Relaxed structures from a DFT study of N on O's site in amorphous In-Ga-Zn oxide (In:Ga:Zn = 2:2:1)

They can include metastable forms and reference structures, such as a clean host or a free molecule. Learned potentials proposed many of the starting structures, and made any amorphous part.

A periodic cell (Ga28In28NO97Zn14, charge +1), relaxed in r2SCAN:
168
Lattice="12.9777 0 0 0 12.9777 0 0 0 12.9777" pbc="T T T"
O 7.711 7.824 0.142
Ga 9.171 10.821 0.051
O 5.298 5.739 0.21
Ga 6.118 11.114 0.211
Zn 4.911 3.702 0.446
O 5.947 12.927 0.395
Zn 2.125 2.536 0.52
In 3.262 6.403 0.454
In 10.821 5.229 0.624
In 12.697 10.2 0.612
Ga 9.499 7.921 0.718
O 9.372 3.796 0.774
O 1.835 9.979 0.859
O 3.42 1.185 0.973
O 4.632 10.2 0.991
O 9.094 0.765 1.138
O 12.738 12.351 1.125
O 7.694 10.973 1.162
O 10.014 9.616 1.28
Ga 0.45 6.869 1.606
In 6.48 6.895 1.625
O 12.474 8.412 1.769
O 12.351 5.419 2.004
O 9.668 6.575 1.976
In 7.298 0.141 2.12
O 4.465 7.387 2.141
O 1.661 3.273 2.245
O 2.075 6.38 2.306
In 9.615 2.414 2.357
O 4.663 3.67 2.384
O 11.693 2.571 2.541
Ga 4.538 9.173 2.531
Zn 3.866 0.297 2.564
Ga 2.008 10.484 2.648
O 7.105 5.228 2.723
Ga 0.015 3.888 2.766
O 7.537 2.2 2.94
Zn 8.461 9.879 2.867
Ga 12.534 12.365 2.994
Ga 6.339 3.614 3.144
O 0.246 10.606 3.064
N 7.056 8.479 3.192
O 5.614 0.014 3.318
Ga 3.133 3.271 3.356
O 2.738 11.953 3.444
In 11.503 9.361 3.451
O 5.991 9.577 3.525
O 10.961 11.59 3.519
In 8.95 5.676 3.632
O 3.073 9.32 3.632
O 8.136 11.739 3.72
In 3.28 6.553 3.942
O 0.139 0.637 4.175
O 3.421 1.639 4.178
O 9.527 3.788 4.179
O 9.666 9.108 4.247
O 9.856 1.159 4.398
O 12.918 3.973 4.598
Ga 9.67 12.304 4.614
In 11.72 2.106 4.691
O 2.944 4.505 4.691
Zn 6.557 11.31 4.775
O 6.139 3.288 4.977
O 12.319 8.1 4.973
Zn 1.808 0.948 5.063
In 5.272 1.093 5.139
O 5.035 6.551 5.111
In 8.259 2.391 5.247
In 6.771 7.792 5.245
In 3.361 10.968 5.297
O 8.255 6.316 5.449
O 2.37 7.19 5.682
O 5.11 11.996 5.834
O 7.228 0.728 5.88
Ga 0.957 8.272 5.886
Zn 5.33 4.793 5.979
O 7.227 9.742 6.042
Zn 9.204 9.842 5.978
O 1.482 10.005 6.125
Ga 12.343 4.537 6.269
O 9.74 11.671 6.343
Ga 2.355 3.978 6.434
O 2.254 12.527 6.368
O 10.945 5.725 6.548
Ga 11.42 7.51 6.525
O 11.664 2.866 6.63
O 1.761 2.227 6.686
O 4.149 9.512 6.665
Zn 3.993 7.438 6.783
In 8.868 5.076 6.984
In 0.534 11.556 7.131
O 12.04 12.891 7.062
O 8.789 3.069 7.173
O 0.919 4.948 7.174
O 10.086 8.559 7.175
O 4.859 1.528 7.314
O 3.903 4.417 7.292
O 5.933 7.618 7.391
O 0.048 7.729 7.452
O 6.54 4.79 7.668
In 6.621 0.374 7.842
In 6.014 9.758 7.783
In 2.996 0.848 7.947
Ga 10.363 12.569 7.957
In 12.601 1.765 8.104
In 2.806 9.751 8.262
O 8.578 0.021 8.545
In 5.214 3.296 8.592
Ga 6.518 6.376 8.596
O 8.422 6.416 8.557
O 2.93 7.582 8.626
In 1.161 6.43 8.677
Ga 9.18 8.163 8.677
O 0.966 10.487 8.9
O 6.308 11.574 8.906
O 3.403 11.905 8.93
O 10.801 1.158 9.021
O 1.201 0.6 9.053
In 8.995 2.224 9.142
O 7.801 9.297 9.105
O 6.789 1.999 9.338
O 10.479 11.183 9.321
O 4.567 9.593 9.464
O 3.26 2.571 9.726
O 12.939 3.044 9.755
O 10.144 3.898 9.936
In 8.327 11.316 9.89
O 10.046 7.523 10.126
O 4.97 4.698 10.181
Zn 4.133 7.83 10.226
Ga 4.819 11.382 10.191
O 1.892 5.25 10.335
Zn 9.424 5.645 10.27
O 12.78 6.824 10.327
O 6.08 7.163 10.267
In 1.703 11.907 10.265
Zn 1.491 2.088 10.403
Ga 3.312 4.149 10.717
O 4.915 0.188 10.847
Ga 11.521 3.097 10.903
Ga 11.389 11.149 10.887
Ga 11.518 7.878 11.126
In 7.23 8.674 11.225
In 6.664 1.118 11.434
O 8.686 2.099 11.393
O 12.941 12.064 11.351
O 8.028 5.173 11.522
Zn 6.148 5.532 11.467
Ga 0.498 5.575 11.51
O 8.925 9.869 11.48
O 6.025 10.4 11.516
O 3.232 11.252 11.607
O 8.154 12.562 11.574
O 12.018 9.564 11.673
O 11.274 1.576 12.063
O 12.138 4.436 12.102
O 3.575 8.073 12.078
O 1.191 1.49 12.201
Ga 9.595 0.671 12.314
Ga 8.151 3.58 12.39
O 10.54 11.917 12.407
Zn 4.028 0.216 12.522
Ga 12.692 0.479 12.594
O 6.444 2.883 12.649
O 3.144 4.089 12.593
O 10.777 7.082 12.631
Ga 3.29 9.772 12.694
O 1.166 6.574 12.887

A periodic cell (Ga28In28NO97Zn14, charge +1), relaxed in HSE06:
168
Lattice="12.9777 0 0 0 12.9777 0 0 0 12.9777" pbc="T T T"
O 7.693 7.809 0.144
Ga 9.174 10.795 0.062
O 5.284 5.761 0.216
Ga 6.129 11.128 0.204
Zn 4.911 3.722 0.448
O 5.951 12.934 0.399
Zn 2.129 2.531 0.52
In 3.268 6.43 0.463
In 10.833 5.224 0.625
In 12.736 10.197 0.614
Ga 9.479 7.891 0.723
O 9.385 3.797 0.764
O 1.855 10.007 0.866
O 3.391 1.154 0.967
O 4.639 10.212 0.985
O 9.085 0.777 1.138
O 12.725 12.34 1.108
O 7.695 10.986 1.154
O 9.974 9.581 1.29
Ga 0.46 6.87 1.61
In 6.47 6.905 1.641
O 12.49 8.421 1.768
O 12.37 5.413 1.986
O 9.67 6.549 1.98
In 7.301 0.145 2.119
O 4.468 7.402 2.148
O 1.661 3.273 2.254
O 2.092 6.416 2.309
In 9.607 2.42 2.352
O 4.67 3.657 2.388
O 11.677 2.584 2.547
Ga 4.541 9.186 2.525
Zn 3.872 0.31 2.572
O 7.09 5.232 2.718
Ga 2.014 10.517 2.655
Ga 0.014 3.885 2.769
O 7.544 2.204 2.929
Zn 8.476 9.867 2.871
O 0.246 10.613 3.045
Ga 12.527 12.369 2.981
Ga 6.344 3.606 3.146
N 7.044 8.478 3.205
O 5.627 0.051 3.31
Ga 3.138 3.267 3.358
In 11.519 9.362 3.455
O 6.014 9.564 3.492
O 10.966 11.59 3.518
O 2.721 11.982 3.463
In 8.932 5.656 3.62
O 3.095 9.371 3.628
O 8.138 11.743 3.719
In 3.289 6.531 3.949
O 0.126 0.642 4.162
O 3.435 1.648 4.189
O 9.503 3.782 4.168
O 9.692 9.119 4.249
O 9.857 1.162 4.412
O 12.889 3.982 4.593
Ga 9.674 12.305 4.607
In 11.717 2.109 4.681
O 2.935 4.506 4.685
Zn 6.566 11.289 4.774
Zn 1.81 0.932 5.05
O 6.157 3.289 4.974
O 12.322 8.107 4.981
In 5.278 1.084 5.143
O 5.04 6.55 5.114
In 6.78 7.778 5.243
In 8.262 2.391 5.255
In 3.355 10.974 5.301
O 8.26 6.306 5.437
O 2.383 7.214 5.658
O 5.105 11.992 5.794
O 7.218 0.753 5.903
Ga 0.96 8.271 5.887
Zn 5.354 4.791 5.991
O 7.225 9.72 6.045
Zn 9.213 9.833 5.982
O 1.477 10.003 6.112
Ga 12.36 4.52 6.283
O 9.738 11.67 6.333
Ga 2.37 3.968 6.436
O 2.246 12.516 6.373
Ga 11.427 7.501 6.526
O 11.709 2.838 6.624
O 10.962 5.714 6.556
O 1.794 2.22 6.667
O 4.149 9.531 6.68
Zn 3.994 7.461 6.776
In 8.881 5.092 6.98
In 0.543 11.535 7.127
O 12.043 12.844 7.107
O 8.803 3.095 7.166
O 0.937 4.949 7.174
O 10.093 8.543 7.183
O 4.857 1.512 7.33
O 3.921 4.395 7.282
O 5.934 7.619 7.392
O 0.057 7.71 7.445
O 6.54 4.795 7.688
In 6.022 9.747 7.787
In 6.618 0.379 7.856
In 2.99 0.845 7.933
Ga 10.343 12.544 7.96
In 12.571 1.725 8.122
In 2.822 9.756 8.272
O 8.428 6.422 8.55
O 8.56 12.975 8.547
In 5.209 3.295 8.598
Ga 6.527 6.384 8.598
O 2.921 7.592 8.628
In 1.165 6.432 8.683
Ga 9.187 8.168 8.69
O 0.989 10.483 8.891
O 6.3 11.566 8.889
O 3.397 11.912 8.933
O 1.21 0.604 9.049
O 10.761 1.149 8.992
In 8.986 2.229 9.133
O 7.805 9.295 9.114
O 6.794 2.006 9.328
O 10.46 11.178 9.343
O 4.569 9.599 9.465
O 3.258 2.582 9.733
O 12.909 3.013 9.747
O 10.131 3.886 9.946
In 8.314 11.318 9.899
O 10.067 7.515 10.119
O 4.966 4.698 10.181
Zn 4.132 7.841 10.229
Ga 4.818 11.393 10.179
O 1.879 5.237 10.328
Zn 9.415 5.642 10.269
O 12.804 6.85 10.345
O 6.085 7.168 10.268
In 1.696 11.906 10.251
Zn 1.484 2.093 10.394
Ga 3.312 4.154 10.721
O 4.935 0.183 10.853
Ga 11.511 3.096 10.909
Ga 11.377 11.15 10.902
Ga 11.519 7.878 11.139
In 7.212 8.681 11.236
O 12.934 12.066 11.331
In 6.663 1.131 11.433
O 8.677 2.097 11.393
O 8.024 5.169 11.524
Zn 6.144 5.533 11.471
Ga 0.504 5.583 11.514
O 8.896 9.868 11.486
O 6.012 10.397 11.52
O 3.216 11.262 11.598
O 8.137 12.575 11.559
O 12.004 9.567 11.7
O 11.261 1.563 12.05
O 12.133 4.449 12.087
O 3.559 8.089 12.082
O 1.163 1.51 12.198
Ga 9.578 0.666 12.315
Ga 8.155 3.579 12.387
O 10.515 11.911 12.407
Zn 4.031 0.197 12.523
Ga 12.687 0.477 12.579
O 6.441 2.898 12.634
O 3.147 4.087 12.588
O 10.763 7.071 12.632
Ga 3.301 9.792 12.692
O 1.182 6.561 12.898

A periodic cell (Ga28In28NO97Zn14, net moment 1 μB), relaxed in r2SCAN:
168
Lattice="12.9777 0 0 0 12.9777 0 0 0 12.9777" pbc="T T T"
Ga 9.22 10.813 0.049
O 5.278 5.715 0.133
O 7.791 7.804 0.065
Ga 6.138 11.071 0.285
Zn 4.919 3.701 0.405
Zn 2.152 2.442 0.533
In 3.313 6.463 0.478
O 5.952 12.88 0.48
In 10.853 5.228 0.622
In 12.65 10.153 0.61
O 9.413 3.783 0.727
Ga 9.559 7.925 0.699
O 1.801 9.99 0.853
O 9.082 0.788 1.144
O 3.275 0.969 1.06
O 4.669 10.171 1.113
O 12.702 12.331 1.105
O 10.195 9.619 1.174
O 7.753 10.911 1.183
In 6.528 6.83 1.497
Ga 0.51 6.831 1.596
O 12.541 8.367 1.807
O 12.398 5.392 1.983
O 9.727 6.579 1.958
O 4.593 7.41 2.134
In 7.284 0.163 2.157
O 1.654 3.205 2.244
O 4.651 3.577 2.336
O 2.133 6.257 2.265
In 9.595 2.461 2.366
O 7.118 5.12 2.546
Zn 3.85 0.175 2.648
O 11.68 2.564 2.554
Ga 4.566 9.176 2.71
Ga 1.952 10.3 2.7
Ga 0.027 3.859 2.758
Zn 8.277 9.881 2.92
O 7.528 2.177 2.954
N 7.271 8.189 3.043
Ga 12.523 12.359 2.966
Ga 6.32 3.585 3.107
O 0.203 10.6 3.066
Ga 3.127 3.263 3.349
O 5.61 0.004 3.418
In 11.464 9.359 3.42
O 2.851 8.918 3.473
O 10.93 11.624 3.485
O 2.863 11.685 3.486
In 8.803 5.812 3.597
O 8.098 11.758 3.731
In 3.216 6.663 3.945
O 0.188 0.608 4.148
O 9.437 3.901 4.136
O 3.413 1.619 4.179
O 9.61 9.15 4.193
O 5.36 9.839 4.184
O 9.861 1.201 4.394
O 12.932 3.957 4.591
Ga 9.654 12.339 4.588
In 11.767 2.06 4.684
O 2.944 4.516 4.67
Zn 6.515 11.383 4.825
O 6.109 3.35 4.951
O 12.311 8.172 4.991
Zn 1.821 0.954 5.104
O 4.978 6.621 5.094
In 6.61 8.004 5.12
In 5.287 1.186 5.169
In 8.287 2.475 5.246
In 3.573 10.958 5.343
O 8.115 6.434 5.42
O 2.323 7.154 5.761
O 7.263 0.835 5.876
Zn 5.286 4.868 5.935
Ga 0.964 8.323 5.904
Zn 9.219 9.853 5.968
O 7.274 9.796 6.105
O 1.542 10.029 6.141
O 5.226 12.125 6.095
Ga 12.308 4.539 6.24
O 9.762 11.688 6.304
Ga 2.336 3.999 6.408
O 2.349 12.538 6.371
O 10.927 5.754 6.499
Ga 11.439 7.528 6.531
O 11.645 2.861 6.6
O 1.744 2.242 6.687
Zn 3.972 7.448 6.812
O 4.146 9.532 6.762
In 8.808 5.175 6.894
O 12.068 12.895 7.028
In 0.608 11.6 7.131
O 8.801 3.174 7.164
O 0.879 4.935 7.166
O 10.1 8.579 7.168
O 4.854 1.599 7.311
O 3.876 4.462 7.276
O 5.898 7.666 7.385
O 0.05 7.747 7.468
O 6.515 4.843 7.629
In 6.575 0.311 7.78
In 6.027 9.781 7.826
Ga 10.366 12.576 7.915
In 3.014 0.877 7.976
In 12.602 1.773 8.078
In 2.797 9.76 8.321
O 8.562 0.011 8.492
In 5.238 3.328 8.536
O 8.416 6.445 8.542
Ga 6.516 6.43 8.556
In 1.178 6.414 8.656
O 2.925 7.591 8.674
Ga 9.189 8.182 8.666
O 0.97 10.52 8.921
O 1.182 0.577 9.021
O 10.781 1.169 8.96
O 6.318 11.581 8.989
O 3.418 11.938 8.99
In 8.982 2.241 9.09
O 7.812 9.304 9.119
O 6.789 1.988 9.296
O 10.483 11.197 9.291
O 4.569 9.608 9.513
O 3.228 2.522 9.674
O 12.927 3.031 9.743
O 10.147 3.898 9.935
In 8.346 11.354 9.89
O 10.074 7.518 10.096
O 4.959 4.638 10.169
Zn 9.425 5.646 10.237
O 1.912 5.213 10.318
O 12.814 6.805 10.314
O 6.076 7.164 10.252
Zn 4.135 7.848 10.261
Ga 4.823 11.383 10.256
In 1.722 11.927 10.303
Zn 1.465 2.059 10.394
Ga 3.305 4.076 10.701
O 4.914 0.191 10.924
Ga 11.519 3.103 10.903
Ga 11.398 11.148 10.854
Ga 11.55 7.866 11.094
In 7.245 8.691 11.207
O 12.931 12.076 11.322
In 6.67 1.14 11.386
O 8.691 2.103 11.357
Zn 6.152 5.506 11.393
O 8.026 5.165 11.494
Ga 0.535 5.561 11.503
O 8.94 9.903 11.459
O 12.037 9.56 11.627
O 6.011 10.373 11.588
O 8.131 12.58 11.585
O 3.253 11.241 11.654
O 11.266 1.584 12.056
O 12.168 4.431 12.096
O 3.613 8.108 12.117
O 1.179 1.458 12.184
Ga 9.579 0.687 12.318
Ga 8.169 3.578 12.368
O 10.538 11.944 12.363
Zn 4.048 0.157 12.602
Ga 12.669 0.464 12.584
O 6.468 2.867 12.65
O 3.153 3.945 12.559
O 10.829 7.071 12.606
Ga 3.319 9.79 12.788
O 1.216 6.573 12.866

A periodic cell (Ga28In28NO97Zn14, net moment 1 μB), relaxed in HSE06:
168
Lattice="12.9777 0 0 0 12.9777 0 0 0 12.9777" pbc="T T T"
O 7.751 7.77 0.045
O 5.228 5.721 0.129
Ga 9.21 10.778 0.062
Ga 6.141 11.098 0.276
Zn 4.895 3.697 0.393
Zn 2.141 2.399 0.536
In 3.324 6.554 0.507
O 5.948 12.896 0.498
In 10.862 5.216 0.628
In 12.729 10.174 0.594
O 9.422 3.78 0.711
Ga 9.509 7.879 0.705
O 1.838 10.015 0.877
O 9.079 0.797 1.143
O 3.231 0.909 1.073
O 4.679 10.195 1.119
O 12.694 12.313 1.103
O 10.068 9.566 1.234
O 7.74 10.943 1.174
In 6.514 6.817 1.494
Ga 0.511 6.853 1.59
O 12.548 8.404 1.783
O 12.415 5.406 1.967
O 9.71 6.536 1.957
O 4.611 7.441 2.119
In 7.293 0.159 2.158
O 1.656 3.217 2.242
O 4.656 3.549 2.329
O 2.14 6.323 2.273
In 9.591 2.463 2.353
O 11.669 2.596 2.549
O 7.098 5.114 2.535
Zn 3.87 0.179 2.665
Ga 4.578 9.198 2.711
Ga 1.974 10.313 2.731
Ga 0.032 3.875 2.754
O 7.537 2.174 2.94
Zn 8.358 9.867 2.881
N 7.296 8.175 3.025
Ga 12.533 12.359 2.97
Ga 6.322 3.567 3.095
O 0.227 10.61 3.084
Ga 3.131 3.266 3.346
O 5.634 0.026 3.429
In 11.495 9.366 3.43
O 2.873 8.921 3.467
O 10.948 11.624 3.485
O 2.895 11.679 3.522
In 8.781 5.782 3.586
O 8.118 11.756 3.722
In 3.214 6.68 3.961
O 0.185 0.628 4.135
O 9.421 3.888 4.116
O 3.429 1.631 4.187
O 9.656 9.154 4.205
O 5.384 9.83 4.183
O 9.874 1.203 4.398
O 12.909 3.976 4.581
Ga 9.667 12.339 4.579
In 11.766 2.08 4.662
O 2.935 4.53 4.654
Zn 6.526 11.379 4.804
O 6.122 3.354 4.937
O 12.329 8.18 5.005
Zn 1.826 0.963 5.106
O 4.987 6.643 5.079
In 6.622 8.015 5.093
In 5.3 1.197 5.176
In 8.3 2.479 5.247
O 8.112 6.42 5.401
In 3.59 10.989 5.378
O 2.333 7.181 5.763
O 7.263 0.87 5.892
Zn 5.315 4.887 5.922
Ga 0.967 8.333 5.933
Zn 9.229 9.844 5.97
O 7.279 9.771 6.112
O 5.25 12.138 6.085
O 1.547 10.034 6.174
Ga 12.328 4.533 6.251
O 9.761 11.688 6.292
Ga 2.356 4.007 6.402
O 2.35 12.548 6.383
O 10.942 5.748 6.5
Ga 11.443 7.524 6.531
O 11.692 2.842 6.588
O 1.778 2.253 6.671
Zn 3.975 7.474 6.811
O 4.153 9.559 6.778
In 8.817 5.198 6.891
O 12.066 12.851 7.068
O 8.82 3.204 7.151
O 3.906 4.454 7.249
O 0.9 4.947 7.164
O 10.105 8.566 7.179
In 0.631 11.605 7.159
O 4.861 1.59 7.32
O 5.887 7.669 7.393
O 0.049 7.731 7.476
O 6.526 4.856 7.632
In 6.575 0.304 7.775
In 6.037 9.772 7.828
Ga 10.343 12.547 7.915
In 3.005 0.904 7.981
In 12.56 1.738 8.092
In 2.808 9.767 8.333
In 5.258 3.332 8.509
O 8.418 6.455 8.538
O 8.542 12.954 8.487
Ga 6.521 6.441 8.555
In 1.176 6.417 8.671
O 2.908 7.605 8.682
Ga 9.197 8.187 8.681
O 10.733 1.16 8.927
O 0.992 10.517 8.933
O 1.164 0.563 9.008
O 6.306 11.573 8.977
O 3.406 11.961 8.998
In 8.974 2.253 9.075
O 7.809 9.295 9.133
O 6.805 1.995 9.274
O 10.462 11.191 9.318
O 4.565 9.623 9.514
O 3.195 2.504 9.637
O 12.89 2.995 9.739
O 10.133 3.89 9.947
In 8.327 11.355 9.9
O 10.098 7.506 10.087
O 4.954 4.602 10.154
Zn 9.407 5.643 10.24
Ga 4.815 11.404 10.244
O 1.904 5.188 10.311
O 12.839 6.819 10.347
O 6.064 7.16 10.253
Zn 4.128 7.865 10.262
In 1.712 11.933 10.3
Zn 1.44 2.048 10.388
Ga 3.302 4.042 10.677
O 4.932 0.198 10.934
Ga 11.504 3.1 10.915
Ga 11.374 11.129 10.877
Ga 11.546 7.849 11.12
In 7.21 8.698 11.211
O 12.924 12.035 11.335
In 6.672 1.165 11.363
O 8.687 2.103 11.354
Zn 6.126 5.492 11.391
O 8.005 5.157 11.486
Ga 0.553 5.553 11.513
O 8.898 9.9 11.465
O 5.987 10.375 11.595
O 3.24 11.264 11.649
O 8.11 12.597 11.567
O 12.003 9.548 11.675
O 11.253 1.557 12.042
O 12.17 4.433 12.092
O 3.598 8.149 12.118
O 1.156 1.43 12.174
Ga 9.557 0.676 12.318
Ga 8.168 3.577 12.361
O 10.508 11.924 12.375
O 3.152 3.829 12.509
Zn 4.057 0.154 12.613
Ga 12.654 0.442 12.574
O 6.462 2.881 12.626
O 10.797 7.05 12.613
Ga 3.343 9.832 12.79
O 1.242 6.558 12.877

A periodic cell (Ga28In28NO97Zn14, charge -1), relaxed in r2SCAN:
168
Lattice="12.9777 0 0 0 12.9777 0 0 0 12.9777" pbc="T T T"
O 7.715 7.749 0.044
Ga 9.268 10.779 0.079
O 5.208 5.737 0.172
Ga 6.249 11.218 0.153
O 5.999 0.033 0.427
Zn 4.885 3.712 0.398
Zn 2.171 2.357 0.54
In 3.288 6.593 0.541
In 10.875 5.221 0.603
In 12.889 10.177 0.619
O 9.409 3.799 0.715
Ga 9.474 7.866 0.681
O 1.984 9.822 1.003
O 3.204 0.827 1.095
O 9.085 0.809 1.133
O 4.878 10.274 1.088
O 7.784 11.04 1.149
O 12.742 12.36 1.087
O 10.006 9.536 1.292
In 6.433 6.842 1.538
Ga 0.521 6.827 1.619
O 12.5 8.344 1.699
O 9.729 6.543 1.943
O 12.402 5.382 1.974
In 7.291 0.162 2.169
O 1.656 3.152 2.237
O 4.397 7.594 2.156
In 9.596 2.463 2.347
O 4.646 3.531 2.326
O 2.113 6.175 2.292
O 11.681 2.569 2.53
O 7.08 5.153 2.577
Ga 5.271 9.223 2.611
Zn 3.786 0.044 2.693
Ga 0.046 3.852 2.741
O 7.526 2.189 2.945
N 6.984 8.4 2.922
Zn 8.35 9.837 2.85
Ga 1.965 10.091 2.878
O 0.175 10.568 2.903
Ga 12.535 12.34 2.947
Ga 6.306 3.585 3.105
Ga 3.123 3.232 3.353
In 11.444 9.323 3.352
O 5.59 12.956 3.403
O 10.933 11.62 3.478
In 8.825 5.789 3.575
O 2.763 11.585 3.553
O 8.08 11.737 3.736
O 2.119 8.636 3.938
In 3.183 6.72 3.981
O 0.18 0.596 4.134
O 9.451 3.89 4.122
O 3.395 1.574 4.177
O 9.609 9.112 4.187
O 5.048 9.96 4.242
O 9.853 1.192 4.378
O 12.933 3.952 4.574
Ga 9.642 12.323 4.579
In 11.76 2.054 4.655
O 2.954 4.483 4.671
Zn 6.452 11.345 4.79
O 6.101 3.345 4.945
O 12.338 8.198 4.932
O 5.008 6.601 5.04
Zn 1.793 0.953 5.124
In 6.618 7.981 5.051
In 5.281 1.179 5.156
In 8.291 2.483 5.242
O 8.12 6.445 5.372
In 3.532 10.981 5.444
Ga 1.125 8.344 5.641
O 7.263 0.852 5.86
Zn 5.262 4.868 5.919
O 2.357 6.986 5.936
Zn 9.207 9.838 5.936
O 7.243 9.765 6.05
O 5.236 12.145 6.126
Ga 12.294 4.542 6.218
O 1.575 10.022 6.307
O 9.744 11.678 6.301
Ga 2.325 4.013 6.407
O 2.318 12.561 6.409
O 10.946 5.796 6.461
Ga 11.526 7.581 6.495
O 11.624 2.858 6.567
O 1.724 2.248 6.692
Zn 4 7.426 6.847
O 4.143 9.511 6.816
In 8.84 5.213 6.871
O 12.061 12.877 7.034
O 10.132 8.586 7.136
O 8.809 3.21 7.15
O 0.842 4.877 7.195
In 0.607 11.597 7.245
O 4.852 1.609 7.301
O 3.875 4.455 7.277
O 5.907 7.647 7.382
O 0.137 7.78 7.374
O 6.522 4.847 7.62
In 6.568 0.302 7.754
In 6.018 9.764 7.811
Ga 10.357 12.575 7.913
In 3.009 0.898 7.991
In 12.6 1.781 8.046
In 2.739 9.688 8.342
O 8.558 0.007 8.482
In 5.247 3.335 8.522
O 8.434 6.464 8.524
In 1.18 6.439 8.588
Ga 6.532 6.423 8.559
Ga 9.223 8.2 8.635
O 2.941 7.57 8.75
O 10.77 1.19 8.932
O 1.153 0.553 9.018
O 0.961 10.51 9.034
O 6.317 11.574 8.955
O 3.405 11.958 9.006
In 8.974 2.257 9.077
O 7.831 9.308 9.103
O 6.792 1.993 9.281
O 10.491 11.21 9.322
O 4.553 9.62 9.523
O 3.212 2.509 9.631
O 12.916 3.026 9.72
O 10.14 3.92 9.936
In 8.337 11.353 9.89
O 10.112 7.544 10.063
O 4.962 4.618 10.184
Zn 9.434 5.681 10.238
Ga 4.825 11.395 10.221
O 1.913 5.201 10.289
O 12.841 6.844 10.316
O 6.085 7.156 10.252
Zn 4.15 7.861 10.286
In 1.752 11.944 10.35
Zn 1.451 2.064 10.373
Ga 3.296 4.055 10.681
O 4.909 0.196 10.921
Ga 11.517 3.116 10.885
Ga 11.408 11.128 10.888
Ga 11.559 7.871 11.117
In 7.251 8.686 11.193
In 6.653 1.183 11.385
O 8.688 2.12 11.351
Zn 6.123 5.516 11.428
O 12.95 12.036 11.369
O 8.01 5.185 11.46
Ga 0.565 5.581 11.482
O 8.949 9.89 11.481
O 6.076 10.428 11.51
O 8.114 12.606 11.549
O 12.027 9.557 11.718
O 3.271 11.245 11.72
O 11.259 1.584 12.03
O 1.189 1.428 12.15
O 12.19 4.443 12.072
O 3.707 8.155 12.146
Ga 9.561 0.686 12.307
Ga 8.175 3.607 12.346
O 10.53 11.948 12.376
O 3.15 3.803 12.513
Zn 4.044 0.14 12.61
Ga 12.662 0.473 12.569
O 6.46 2.938 12.619
O 10.74 7.039 12.559
O 1.227 6.589 12.868
Ga 3.472 9.82 12.878
